Relaxed structures from a DFT study of a 4-layer stack of WS2 in AbA CaC AbA BcB stacking; sites lettered from the bottom, anions in capitals

They can include metastable forms, forms that only their symmetry keeps from distorting, and reference structures, such as a clean host or a free molecule. Many lattices were held, and may come from another functional.

A free-standing sheet (8 S and 4 W atoms), relaxed in r2SCAN+rVV10:
12
Lattice="2.7482 -1.5867 0 2.7482 1.5867 0 0 0 37" pbc="T T F"
S 0 0 7.548
W 1.832 0 9.113
S 0 0 10.678
S 3.664 0 13.809
W 0 0 15.374
S 3.664 0 16.939
S 0 0 20.062
W 1.832 0 21.626
S 0 0 23.191
S 1.832 0 26.322
W 3.664 0 27.886
S 1.832 0 29.451

A free-standing sheet (8 S and 4 W atoms), relaxed in rev-vdW-DF2:
12
Lattice="2.7455 -1.5851 0 2.7455 1.5851 0 0 0 37" pbc="T T F"
S 0 0 7.606
W 1.83 0 9.185
S 0 0 10.764
S 3.661 0 13.816
W 0 0 15.396
S 3.661 0 16.975
S 0 0 20.026
W 1.83 0 21.604
S 0 0 23.184
S 1.83 0 26.236
W 3.661 0 27.815
S 1.83 0 29.393

A free-standing sheet (8 S and 4 W atoms), relaxed in optB86b-vdW:
12
Lattice="2.7439 -1.5842 0 2.7439 1.5842 0 0 0 37" pbc="T T F"
S 0 0 7.581
W 1.829 0 9.161
S 0 0 10.74
S 3.659 0 13.808
W 0 0 15.388
S 3.659 0 16.968
S 0 0 20.033
W 1.829 0 21.612
S 0 0 23.193
S 1.829 0 26.259
W 3.659 0 27.839
S 1.829 0 29.418

A free-standing sheet (8 S and 4 W atoms), relaxed in LDA:
12
Lattice="2.7114 -1.5654 0 2.7114 1.5654 0 0 0 37" pbc="T T F"
S 0 0 7.828
W 1.808 0 9.393
S 0 0 10.959
S 3.615 0 13.897
W 0 0 15.464
S 3.615 0 17.03
S 0 0 19.971
W 1.808 0 21.537
S 0 0 23.104
S 1.808 0 26.04
W 3.615 0 27.606
S 1.808 0 29.171
